Relaxed surfaces of Sc2Rh5SiB2 (P4/mbm)

Miller indices refer to the conventional cell with roughly a = 9.1 Å, c = 3.1 Å. A slab's termination, or an adsorbate's site, needn't be the most stable one. Unless it was free, the lattice is the bulk crystal's, which may come from another functional.

A (211) slab (20 B, 50 Rh, 20 Sc and 10 Si atoms), relaxed in r2SCAN with the first 36 atoms held:
100
Lattice="9.6209 0 0 -2.0036 10.838 0 0 0 27.2535" pbc="T T F"
Sc -0.2 6.634 11.411
Sc 3.81 2.926 11.527
Rh 1.805 4.78 11.469
Si 6.616 4.78 11.469
Rh 4.637 0.243 11.642
Rh 4.285 5.782 11.828
Rh 6.727 7.314 11.83
Sc 4.11 8.586 11.899
B 2.374 6.724 12.397
B 6.683 9.447 12.388
Si 2.306 0.158 12.703
Rh 7.116 0.158 12.703
Rh 1.193 2.466 12.714
Rh 1.415 8.688 12.692
B 5.546 1.706 13.018
B 0.234 4.43 13.01
Sc 8.119 2.568 13.507
Rh 5.503 3.839 13.576
Rh 7.945 5.372 13.578
Rh 9.596 0.073 13.764
Rh 0.803 6.374 13.938
Si 5.614 6.374 13.938
Sc -1.201 8.227 13.88
Sc 2.808 4.52 13.995
Rh 3.635 1.836 14.111
Rh 3.283 7.375 14.297
Rh 5.725 8.908 14.299
Sc 3.108 10.18 14.368
B 7.685 0.203 14.857
B 1.372 8.318 14.866
Si 1.304 1.751 15.172
Rh 6.115 1.751 15.172
Rh 0.191 4.059 15.183
Rh 0.413 10.281 15.161
B 4.544 3.3 15.487
B -0.767 6.023 15.478
B -1.227 6.643 7.764
Rh 3.115 5.868 8.014
Si 2.205 8.067 8.019
Rh 6.927 8.107 7.981
B 2.218 1.398 8.231
B 5.505 9.658 8.173
Rh 1.117 10.376 8.199
Sc -1.513 10.354 8.425
Rh 7.502 0.788 8.82
Sc 4.882 1.527 8.836
Rh 0.248 2.217 8.823
Sc 0.698 4.994 8.808
Rh -0.058 7.794 8.849
Si 7.566 3.25 8.979
Rh 2.754 3.244 9.054
Rh 3.655 9.569 9.199
Sc 5.041 7.001 9.292
Rh 7.683 5.729 9.355
Rh 5.292 4.237 9.535
B 3.372 5.158 9.918
B 7.621 7.935 9.932
Rh 2.349 7.17 10.304
Rh 6.107 9.45 10.287
Rh 2.184 0.924 10.37
Si 1.283 9.487 10.353
B 1.224 2.92 10.523
B 6.501 0.218 10.55
Sc 9.132 0.993 11.058
Rh 6.496 2.287 11.171
Rh 8.907 3.844 11.151
Rh -1.015 9.329 11.306
Sc 7.126 4.129 16.019
Rh 4.528 5.395 16.003
Rh 6.954 6.924 15.983
Rh 8.653 1.595 16.179
Si 4.652 7.913 16.349
Rh -0.162 7.931 16.419
Sc 7.424 9.785 16.357
Rh 2.635 3.34 16.509
Sc 1.841 6.081 16.473
Rh 2.328 8.951 16.72
Rh 4.752 10.44 16.682
Sc 4.11 0.955 16.812
B 6.716 1.753 17.324
B 0.401 9.838 17.311
Rh -0.823 5.618 17.596
Rh 1.387 1.063 17.664
Si 0.32 3.332 17.663
Rh 5.065 3.334 17.679
B 3.636 4.868 18.076
B 7.906 7.431 18.119
Rh 3.603 6.981 18.301
Rh 6.007 8.452 18.265
Rh 7.701 3.148 18.436
Sc 6.079 5.711 18.525
Rh -1.116 9.403 18.732
Rh 1.706 4.918 18.774
Sc 8.334 0.397 18.908
Si 3.733 9.434 18.851
Rh 5.766 1.027 18.974
Sc 1.009 7.706 18.99
Rh 1.428 10.482 19.027
Sc 3.022 2.629 19.237
B 1.615 0.272 19.546

A (221) slab (20 B, 50 Rh, 20 Sc and 10 Si atoms), relaxed in r2SCAN with the first 38 atoms held:
100
Lattice="11.0216 0 0 3.4979 10.4518 0 0 0 25.6396" pbc="T T F"
Rh 6.801 7.143 10.846
Rh 5.17 9.408 10.846
Sc 7.96 9.697 11.035
Rh 6.649 0.82 11.477
B 12.101 4.744 11.485
Rh 2.887 6.045 11.477
B 4.696 7.347 11.469
Sc 8.836 2.394 11.92
Rh 11.626 2.683 12.109
Rh 9.996 4.948 12.109
Rh 6.115 3.281 12.446
Rh 12.312 9.984 12.446
Si 0.264 0.19 12.595
B 4.841 1.487 12.595
Sc 3.326 3.592 12.595
Si 7.524 5.416 12.595
Sc 11.722 7.24 12.595
B 10.206 9.345 12.595
Rh 2.736 0.848 12.744
Rh 8.932 7.551 12.744
Rh 5.052 5.884 13.08
Rh 3.422 8.149 13.08
Sc 6.211 8.438 13.27
B 10.352 3.485 13.72
Rh 12.16 4.786 13.712
B 2.947 6.088 13.704
Rh 8.398 10.012 13.712
Sc 7.088 1.135 14.154
Rh 9.877 1.424 14.344
Rh 8.247 3.689 14.344
Rh 4.366 2.022 14.681
Rh 10.563 8.725 14.681
B 3.092 0.228 14.829
Sc 1.577 2.333 14.829
Si 5.775 4.157 14.829
Sc 9.973 5.981 14.829
B 8.457 8.086 14.829
Si 13.035 9.383 14.829
Sc 12.313 4.896 7.515
Rh 3.92 4.986 7.898
Rh 13.232 7.361 7.898
Sc 6.791 6.172 8.078
Sc 4.246 9.707 8.078
B 10.148 1.264 8.212
Si 3.683 2.613 8.155
B 8.181 3.996 8.212
Si 10.907 7.889 8.155
Rh 1.091 1.939 8.272
Rh 9.445 5.646 8.272
Rh 6.14 3.377 8.42
Rh 12.41 9.977 8.42
Sc 6.137 0.451 8.619
Rh 3.321 0.191 8.783
Rh 8.494 8.315 8.783
B 6.396 8.571 9.059
Rh 8.336 2.033 9.238
Rh 4.646 7.311 9.23
B 2.788 5.974 9.279
Sc 10.472 3.571 9.556
Rh 2.271 3.876 9.962
Rh 11.656 6.149 9.962
B 8.386 0.098 10.344
Rh 10.523 0.752 10.31
B 6.516 2.696 10.344
Rh 7.815 4.515 10.31
Si 1.972 1.396 10.408
Sc 5.057 4.866 10.356
Si 9.21 6.653 10.408
Sc 13.479 8.477 10.356
Rh 4.448 2.089 10.542
Rh 10.652 8.781 10.542
Rh 7.198 6.29 14.922
Rh 4.487 10.056 14.922
Rh 3.342 4.654 15.259
Rh 12.733 6.918 15.259
Sc 4.513 7.216 15.514
Rh 10.437 3.546 15.916
B 12.298 4.886 15.936
Rh 6.74 8.819 15.924
B 8.67 2.274 15.966
Rh 8.172 0.15 16.594
Rh 6.497 2.476 16.594
Sc 8.842 10.332 16.573
Rh 2.631 0.86 16.773
Rh 8.911 7.448 16.773
Rh 5.502 5.104 16.986
Rh 13.846 8.823 16.986
Si 4.066 2.939 17.062
B 6.783 6.863 17.062
Si 11.337 8.149 17.062
B 4.899 9.48 17.062
Sc 10.94 1.031 17.215
Sc 8.212 4.822 17.215
Rh 1.677 3.451 17.383
Rh 11.064 5.721 17.383
Sc 2.821 5.998 17.756
B 7.291 1.281 17.941
Rh 8.975 2.494 18.005
Rh 5.159 7.68 17.988
B 10.714 3.745 18.059
